Relaxed structures from a DFT study of BCl3 adsorbed on bare θ-TaN(0001), ending in Ta

They can include metastable forms and reference structures, such as a clean host or a free molecule. Learned potentials proposed many of the starting structures, and made any amorphous part.

A slab (BCl3N36Ta48), relaxed in r2SCAN+rVV10 with the first 36 atoms held:
88
Lattice="10.1499 0 0 -5.0749 8.79 0 0 0 30" pbc="T T F"
Ta 0 0 5
Ta 5.075 0 5
Ta 2.537 1.465 5
Ta 7.612 1.465 5
Ta 0 2.93 5
Ta 5.075 2.93 5
Ta -2.537 4.395 5
Ta 2.537 4.395 5
Ta 0 5.86 5
Ta 5.075 5.86 5
Ta -2.537 7.325 5
Ta 2.537 7.325 5
N 3.383 0 6.44
N 8.458 0 6.44
N 0.846 1.465 6.44
N 5.921 1.465 6.44
N -1.692 2.93 6.44
N 3.383 2.93 6.44
N 0.846 4.395 6.44
N 5.921 4.395 6.44
N -1.692 5.86 6.44
N 3.383 5.86 6.44
N -4.229 7.325 6.44
N 0.846 7.325 6.44
Ta 0 0 7.88
Ta 5.075 0 7.88
Ta 2.537 1.465 7.88
Ta 7.612 1.465 7.88
Ta 0 2.93 7.88
Ta 5.075 2.93 7.88
Ta -2.537 4.395 7.88
Ta 2.537 4.395 7.88
Ta 0 5.86 7.88
Ta 5.075 5.86 7.88
Ta -2.537 7.325 7.88
Ta 2.537 7.325 7.88
N 8.46 0.001 9.322
N 0.845 1.462 9.325
N 5.919 1.466 9.323
N -1.693 2.932 9.321
N 3.384 2.928 9.323
N 0.847 4.394 9.322
N 5.92 4.395 9.329
N -1.695 5.86 9.324
N 3.386 5.858 9.323
N -4.229 7.324 9.329
N 0.846 7.325 9.321
N -1.695 8.786 9.324
Ta 10.149 0 10.774
Ta 2.535 1.46 10.769
Ta 7.611 1.47 10.762
Ta 0.001 2.929 10.763
Ta 5.073 2.931 10.773
Ta 2.541 4.393 10.765
Ta 7.608 4.397 10.774
Ta 0.002 5.861 10.762
Ta 5.077 5.861 10.78
Ta -2.539 7.322 10.777
Ta 2.541 7.326 10.761
Ta -0.003 8.787 10.763
N 8.447 0.008 12.176
N 0.842 1.464 12.184
N 5.92 1.458 12.172
N -1.69 2.934 12.173
N 3.375 2.922 12.183
N 0.847 4.397 12.168
N 5.915 4.393 12.221
N -1.679 5.857 12.183
N 3.381 5.86 12.181
N -4.227 7.336 12.213
N 0.856 7.323 12.171
N -1.692 8.784 12.183
Ta 5.107 0.013 13.634
Ta 7.617 1.444 13.623
Ta 2.541 1.475 13.644
Ta 5.03 2.871 13.648
Ta -0.013 2.953 13.636
Ta -2.474 4.391 13.645
Ta 2.507 4.389 13.637
Ta 0.008 5.85 13.632
Ta 2.532 7.322 13.628
Ta -0.007 0.024 13.688
Ta 5.031 5.882 13.655
Ta -2.496 7.353 13.691
Cl 5.91 4.383 15.462
B -3.733 8.199 15.451
Cl -2.43 7.326 16.377
Cl 0.004 0.101 16.453

A slab (BCl3N36Ta48), relaxed in r2SCAN+rVV10 with the first 36 atoms held:
88
Lattice="10.1499 0 0 -5.0749 8.79 0 0 0 30" pbc="T T F"
Ta 0 0 5
Ta 5.075 0 5
Ta 2.537 1.465 5
Ta 7.612 1.465 5
Ta 0 2.93 5
Ta 5.075 2.93 5
Ta -2.537 4.395 5
Ta 2.537 4.395 5
Ta 0 5.86 5
Ta 5.075 5.86 5
Ta -2.537 7.325 5
Ta 2.537 7.325 5
N 3.383 0 6.44
N 8.458 0 6.44
N 0.846 1.465 6.44
N 5.921 1.465 6.44
N -1.692 2.93 6.44
N 3.383 2.93 6.44
N 0.846 4.395 6.44
N 5.921 4.395 6.44
N -1.692 5.86 6.44
N 3.383 5.86 6.44
N -4.229 7.325 6.44
N 0.846 7.325 6.44
Ta 0 0 7.88
Ta 5.075 0 7.88
Ta 2.537 1.465 7.88
Ta 7.612 1.465 7.88
Ta 0 2.93 7.88
Ta 5.075 2.93 7.88
Ta -2.537 4.395 7.88
Ta 2.537 4.395 7.88
Ta 0 5.86 7.88
Ta 5.075 5.86 7.88
Ta -2.537 7.325 7.88
Ta 2.537 7.325 7.88
N 0.845 1.464 9.323
N 5.919 1.462 9.321
N 3.381 2.925 9.321
N 8.455 2.933 9.319
N 0.844 4.399 9.32
N 5.921 4.395 9.323
N -1.694 5.863 9.331
N 3.386 5.858 9.322
N -4.227 7.323 9.331
N 0.847 7.322 9.322
N -1.694 8.786 9.326
N 3.387 8.788 9.323
Ta 0.003 0.001 10.774
Ta 2.534 1.462 10.767
Ta 7.611 1.465 10.759
Ta -0.004 2.938 10.758
Ta 5.073 2.923 10.761
Ta 2.538 4.394 10.761
Ta 7.608 4.398 10.772
Ta -0.001 5.865 10.773
Ta 5.079 5.858 10.775
Ta -2.54 7.324 10.79
Ta 2.545 7.32 10.764
Ta -0.002 8.784 10.766
N 3.384 0.011 12.188
N 8.46 0.002 12.176
N 0.844 1.493 12.167
N 5.92 1.454 12.169
N 3.376 2.919 12.182
N 8.448 2.934 12.172
N 0.851 4.4 12.17
N 5.911 4.372 12.183
N 3.384 5.848 12.175
N -1.693 5.867 12.23
N 0.87 7.325 12.186
N 5.911 7.317 12.216
Ta 5.135 0.022 13.635
Ta 7.624 1.477 13.632
Ta 5.054 2.904 13.632
Ta -0.019 2.951 13.618
Ta 7.582 4.345 13.641
Ta 2.522 4.364 13.631
Ta 2.556 7.327 13.636
Ta 10.101 0.042 13.662
Ta 2.519 1.446 13.657
Ta 5.035 5.801 13.668
Ta 0.072 5.87 13.654
Ta -2.548 7.344 13.697
B 5.614 7.341 15.275
Cl -1.605 5.778 15.484
Cl 1.754 0.109 15.717
Cl 5.288 6.264 16.643

A slab (BCl3N36Ta48), relaxed in r2SCAN+rVV10 with the first 36 atoms held:
88
Lattice="10.1499 0 0 -5.0749 8.79 0 0 0 30" pbc="T T F"
Ta 0 0 5
Ta 5.075 0 5
Ta 2.537 1.465 5
Ta 7.612 1.465 5
Ta 0 2.93 5
Ta 5.075 2.93 5
Ta -2.537 4.395 5
Ta 2.537 4.395 5
Ta 0 5.86 5
Ta 5.075 5.86 5
Ta -2.537 7.325 5
Ta 2.537 7.325 5
N 3.383 0 6.44
N 8.458 0 6.44
N 0.846 1.465 6.44
N 5.921 1.465 6.44
N -1.692 2.93 6.44
N 3.383 2.93 6.44
N 0.846 4.395 6.44
N 5.921 4.395 6.44
N -1.692 5.86 6.44
N 3.383 5.86 6.44
N -4.229 7.325 6.44
N 0.846 7.325 6.44
Ta 0 0 7.88
Ta 5.075 0 7.88
Ta 2.537 1.465 7.88
Ta 7.612 1.465 7.88
Ta 0 2.93 7.88
Ta 5.075 2.93 7.88
Ta -2.537 4.395 7.88
Ta 2.537 4.395 7.88
Ta 0 5.86 7.88
Ta 5.075 5.86 7.88
Ta -2.537 7.325 7.88
Ta 2.537 7.325 7.88
N 8.461 0 9.322
N 0.846 1.464 9.323
N 5.918 1.46 9.32
N -1.694 2.933 9.321
N 3.38 2.925 9.319
N 0.844 4.397 9.321
N 5.92 4.394 9.323
N -1.694 5.862 9.327
N 3.387 5.86 9.322
N -4.227 7.325 9.331
N 0.847 7.326 9.322
N -1.694 8.785 9.331
Ta 0.004 0.001 10.775
Ta 2.533 1.46 10.771
Ta 7.613 1.465 10.762
Ta -0.002 2.936 10.761
Ta 5.071 2.921 10.758
Ta 2.536 4.394 10.759
Ta 7.609 4.396 10.768
Ta -0.002 5.865 10.767
Ta 5.078 5.857 10.773
Ta -2.539 7.324 10.791
Ta 2.545 7.329 10.764
Ta -0.001 8.784 10.772
N 8.46 0.009 12.176
N 0.836 1.484 12.183
N 5.925 1.458 12.17
N 3.373 2.922 12.171
N 8.451 2.939 12.184
N 0.845 4.403 12.169
N 5.919 4.364 12.166
N -1.69 5.844 12.187
N 3.385 5.854 12.175
N 0.87 7.323 12.186
N 5.91 7.329 12.217
N -1.693 8.78 12.231
Ta 2.506 1.511 13.639
Ta 7.594 1.495 13.633
Ta 5.054 2.905 13.618
Ta -0.018 2.955 13.632
Ta 2.55 4.379 13.632
Ta 0.063 5.838 13.636
Ta 2.559 7.322 13.636
Ta 10.113 0.054 13.669
Ta 7.595 4.413 13.657
Ta 5.023 5.814 13.66
Ta -2.548 7.299 13.697
Ta 0.071 8.78 13.652
B 5.628 7.306 15.271
Cl 3.469 0.072 15.481
Cl 6.824 5.752 15.725
Cl 5.284 8.39 16.632

A slab (BCl3N36Ta48), relaxed in rev-vdW-DF2 with the first 36 atoms held:
88
Lattice="10.1844 0 0 -5.0922 8.8199 0 0 0 30.102" pbc="T T F"
Ta 0 0 5.017
Ta 5.092 0 5.017
Ta 2.546 1.47 5.017
Ta 7.638 1.47 5.017
Ta 0 2.94 5.017
Ta 5.092 2.94 5.017
Ta -2.546 4.41 5.017
Ta 2.546 4.41 5.017
Ta 0 5.88 5.017
Ta 5.092 5.88 5.017
Ta -2.546 7.35 5.017
Ta 2.546 7.35 5.017
N 3.394 0 6.462
N 8.487 0 6.462
N 0.849 1.47 6.462
N 5.941 1.47 6.462
N -1.698 2.94 6.462
N 3.395 2.94 6.462
N 0.849 4.41 6.462
N 5.941 4.41 6.462
N -1.698 5.88 6.462
N 3.394 5.88 6.462
N -4.243 7.35 6.462
N 0.849 7.35 6.462
Ta 0 0 7.907
Ta 5.092 0 7.907
Ta 2.546 1.47 7.907
Ta 7.638 1.47 7.907
Ta 0 2.94 7.907
Ta 5.092 2.94 7.907
Ta -2.546 4.41 7.907
Ta 2.546 4.41 7.907
Ta 0 5.88 7.907
Ta 5.092 5.88 7.907
Ta -2.546 7.35 7.907
Ta 2.546 7.35 7.907
N 0.847 1.466 9.356
N 5.941 1.47 9.354
N -1.698 2.94 9.352
N 3.394 2.939 9.352
N 0.848 4.41 9.354
N 5.939 4.413 9.356
N -1.7 5.883 9.356
N 3.398 5.88 9.356
N -4.244 7.349 9.363
N 0.849 7.35 9.352
N -1.7 8.816 9.356
N 3.398 8.819 9.356
Ta 2.543 1.464 10.802
Ta 7.641 1.471 10.8
Ta -0.002 2.938 10.8
Ta 5.09 2.942 10.8
Ta -2.55 4.416 10.803
Ta 2.549 4.409 10.8
Ta -0.001 5.883 10.8
Ta 5.094 5.883 10.818
Ta -2.55 7.349 10.818
Ta 2.553 7.35 10.803
Ta -5.091 8.817 10.818
Ta -0.001 8.817 10.8
N 8.49 0.002 12.226
N 0.844 1.467 12.224
N 5.94 1.468 12.205
N 3.391 2.934 12.211
N 8.482 2.945 12.21
N 0.848 4.409 12.205
N 5.936 4.411 12.225
N -1.697 5.884 12.226
N 3.398 5.877 12.225
N 0.855 7.348 12.21
N -1.698 8.814 12.224
N -4.244 7.35 12.285
Ta 5.109 0.009 13.677
Ta 2.563 1.499 13.667
Ta 7.615 1.479 13.678
Ta 5.096 2.918 13.678
Ta 0 2.959 13.677
Ta 2.525 4.402 13.678
Ta 7.658 4.374 13.67
Ta 0.02 5.864 13.678
Ta 2.505 7.348 13.67
Ta -0.024 0.042 13.753
Ta 5.068 5.838 13.752
Ta -2.498 7.351 13.753
B -4.243 7.35 15.611
Cl 10.144 0.051 16.316
Cl 5.056 5.816 16.304
Cl -2.482 7.342 16.316

A slab (BCl3N36Ta48), relaxed in vdW-DF2 with the first 36 atoms held:
88
Lattice="10.427 0 0 -5.2135 9.03 0 0 0 30.819" pbc="T T F"
Ta 0 0 5.137
Ta 5.214 0 5.137
Ta 2.606 1.505 5.137
Ta 7.82 1.505 5.137
Ta 0 3.01 5.137
Ta 5.214 3.01 5.137
Ta -2.606 4.515 5.137
Ta 2.606 4.515 5.137
Ta 0 6.02 5.137
Ta 5.213 6.02 5.137
Ta -2.606 7.525 5.137
Ta 2.606 7.525 5.137
N 3.475 0 6.616
N 8.689 0 6.616
N 0.869 1.505 6.616
N 6.083 1.505 6.616
N -1.738 3.01 6.616
N 3.475 3.01 6.616
N 0.869 4.515 6.616
N 6.083 4.515 6.616
N -1.738 6.02 6.616
N 3.475 6.02 6.616
N -4.345 7.525 6.616
N 0.869 7.525 6.616
Ta 0 0 8.095
Ta 5.214 0 8.095
Ta 2.606 1.505 8.095
Ta 7.82 1.505 8.095
Ta 0 3.01 8.095
Ta 5.214 3.01 8.095
Ta -2.606 4.515 8.095
Ta 2.606 4.515 8.095
Ta 0 6.02 8.095
Ta 5.213 6.02 8.095
Ta -2.606 7.525 8.095
Ta 2.606 7.525 8.095
N 0.867 1.5 9.578
N 6.082 1.504 9.576
N -1.739 3.01 9.573
N 3.475 3.009 9.574
N 0.868 4.514 9.576
N 6.081 4.518 9.578
N -1.741 6.023 9.578
N 3.479 6.02 9.578
N -4.345 7.524 9.587
N 0.869 7.525 9.574
N -1.741 9.026 9.578
N 3.479 9.029 9.578
Ta 2.602 1.497 11.059
Ta 7.823 1.506 11.057
Ta -0.002 3.008 11.056
Ta 5.21 3.011 11.057
Ta -2.611 4.523 11.06
Ta 2.609 4.513 11.057
Ta 0 6.023 11.057
Ta 5.215 6.023 11.08
Ta -2.611 7.524 11.08
Ta 2.616 7.525 11.06
Ta -5.212 9.026 11.08
Ta -0.001 9.027 11.056
N 8.694 0.004 12.51
N 0.861 1.5 12.509
N 6.082 1.503 12.486
N 3.47 3 12.489
N 8.682 3.018 12.489
N 0.868 4.514 12.486
N 6.074 4.517 12.509
N -1.737 6.027 12.51
N 3.481 6.014 12.509
N 0.879 7.523 12.489
N -1.738 9.021 12.509
N 6.082 7.524 12.579
Ta 5.231 0.01 14.006
Ta 2.629 1.544 13.995
Ta 7.795 1.514 14.008
Ta 0 3.03 14.006
Ta 5.217 2.986 14.006
Ta 2.584 4.506 14.006
Ta 7.845 4.468 13.998
Ta 0.02 6.003 14.008
Ta 2.554 7.523 13.998
Ta -0.028 0.048 14.098
Ta 5.186 5.972 14.098
Ta -2.551 7.525 14.098
B -4.343 7.527 16.026
Cl 10.399 0.036 16.745
Cl 5.187 5.975 16.733
Cl -2.562 7.518 16.745

A slab (BCl3N36Ta48), relaxed in rev-vdW-DF2 with the first 36 atoms held:
88
Lattice="10.1844 0 0 -5.0922 8.8199 0 0 0 30.102" pbc="T T F"
Ta 0 0 5.017
Ta 5.092 0 5.017
Ta 2.546 1.47 5.017
Ta 7.638 1.47 5.017
Ta 0 2.94 5.017
Ta 5.092 2.94 5.017
Ta -2.546 4.41 5.017
Ta 2.546 4.41 5.017
Ta 0 5.88 5.017
Ta 5.092 5.88 5.017
Ta -2.546 7.35 5.017
Ta 2.546 7.35 5.017
N 3.394 0 6.462
N 8.487 0 6.462
N 0.849 1.47 6.462
N 5.941 1.47 6.462
N -1.698 2.94 6.462
N 3.395 2.94 6.462
N 0.849 4.41 6.462
N 5.941 4.41 6.462
N -1.698 5.88 6.462
N 3.394 5.88 6.462
N -4.243 7.35 6.462
N 0.849 7.35 6.462
Ta 0 0 7.907
Ta 5.092 0 7.907
Ta 2.546 1.47 7.907
Ta 7.638 1.47 7.907
Ta 0 2.94 7.907
Ta 5.092 2.94 7.907
Ta -2.546 4.41 7.907
Ta 2.546 4.41 7.907
Ta 0 5.88 7.907
Ta 5.092 5.88 7.907
Ta -2.546 7.35 7.907
Ta 2.546 7.35 7.907
N 0.847 1.469 9.36
N 5.941 1.469 9.353
N 3.392 2.937 9.354
N 8.485 2.942 9.354
N 0.846 4.411 9.354
N 5.942 4.41 9.354
N -1.699 5.883 9.361
N 3.397 5.88 9.354
N 0.849 7.348 9.353
N -4.243 7.351 9.361
N -1.699 8.818 9.359
N 3.4 8.818 9.357
Ta 0.002 0.001 10.816
Ta 2.544 1.469 10.808
Ta 7.639 1.467 10.799
Ta -0.003 2.941 10.801
Ta 5.092 2.937 10.795
Ta -2.547 4.412 10.806
Ta 2.547 4.413 10.797
Ta -0.002 5.881 10.806
Ta 5.097 5.879 10.807
Ta 2.549 7.346 10.801
Ta -2.548 7.35 10.818
Ta -0.002 8.817 10.8
N 3.399 0.008 12.234
N 0.855 1.488 12.236
N 5.941 1.469 12.21
N 3.391 2.937 12.221
N 8.477 2.94 12.219
N 0.847 4.411 12.217
N 5.944 4.385 12.213
N 3.398 5.873 12.225
N 0.836 7.349 12.217
N 5.938 7.352 12.244
N 3.404 8.818 12.237
N -1.7 5.887 12.264
Ta 5.15 0.029 13.673
Ta 2.54 1.479 13.712
Ta 7.646 1.496 13.677
Ta 5.087 2.93 13.67
Ta -0.007 2.954 13.669
Ta 2.512 4.37 13.669
Ta 7.599 4.37 13.69
Ta 5.065 5.846 13.688
Ta 0.053 5.899 13.692
Ta -2.554 7.392 13.713
Ta 2.547 7.356 13.673
Ta 5.09 8.791 13.737
B 4.144 7.279 15.307
Cl -1.662 5.819 15.527
Cl 1.736 0.117 15.654
Cl 4.325 7.031 17.032

A slab (BCl3N36Ta48), relaxed in vdW-DF2 with the first 36 atoms held:
88
Lattice="10.427 0 0 -5.2135 9.03 0 0 0 30.819" pbc="T T F"
Ta 0 0 5.137
Ta 5.214 0 5.137
Ta 2.606 1.505 5.137
Ta 7.82 1.505 5.137
Ta 0 3.01 5.137
Ta 5.214 3.01 5.137
Ta -2.606 4.515 5.137
Ta 2.606 4.515 5.137
Ta 0 6.02 5.137
Ta 5.213 6.02 5.137
Ta -2.606 7.525 5.137
Ta 2.606 7.525 5.137
N 3.475 0 6.616
N 8.689 0 6.616
N 0.869 1.505 6.616
N 6.083 1.505 6.616
N -1.738 3.01 6.616
N 3.475 3.01 6.616
N 0.869 4.515 6.616
N 6.083 4.515 6.616
N -1.738 6.02 6.616
N 3.475 6.02 6.616
N -4.345 7.525 6.616
N 0.869 7.525 6.616
Ta 0 0 8.095
Ta 5.214 0 8.095
Ta 2.606 1.505 8.095
Ta 7.82 1.505 8.095
Ta 0 3.01 8.095
Ta 5.214 3.01 8.095
Ta -2.606 4.515 8.095
Ta 2.606 4.515 8.095
Ta 0 6.02 8.095
Ta 5.213 6.02 8.095
Ta -2.606 7.525 8.095
Ta 2.606 7.525 8.095
N 0.87 1.505 9.578
N 6.08 1.501 9.578
N -1.74 3.012 9.576
N 3.474 3.006 9.576
N 0.866 4.518 9.578
N 6.083 4.514 9.578
N -1.738 6.023 9.587
N 3.478 6.021 9.579
N -4.341 7.524 9.582
N 0.867 7.524 9.58
N -1.738 9.026 9.587
N 3.479 9.027 9.579
Ta 0.007 0.002 11.063
Ta 2.605 1.502 11.063
Ta 7.822 1.499 11.054
Ta -0.005 3.017 11.054
Ta 5.209 3.001 11.054
Ta -2.608 4.517 11.063
Ta 2.608 4.52 11.054
Ta -0.002 6.024 11.071
Ta 5.22 6.017 11.063
Ta -2.607 7.525 11.083
Ta 2.612 7.524 11.061
Ta -0.002 9.026 11.07
N 0.87 1.531 12.499
N 6.086 1.5 12.504
N 3.464 3.012 12.503
N 8.678 3.005 12.504
N 0.872 4.519 12.503
N 6.084 4.485 12.499
N 3.485 6.023 12.513
N -4.345 7.524 12.529
N 0.863 7.524 12.521
N 3.486 9.025 12.512
N -1.739 6.018 12.558
N -1.738 9.029 12.558
Ta 5.293 0.014 14.028
Ta 7.803 1.53 14.002
Ta 2.566 1.578 14.022
Ta 0.021 2.962 13.997
Ta 5.234 3.057 13.997
Ta 7.78 4.44 14.021
Ta 2.589 4.483 14.001
Ta 0.081 6.005 14.031
Ta 5.188 6.022 14.02
Ta 2.593 7.524 14.025
Ta 5.187 9.025 14.021
Ta -2.633 7.524 14.066
B 4.326 7.52 15.632
Cl 3.507 0.139 15.925
Cl -1.706 5.875 15.926
Cl 4.357 7.52 17.406
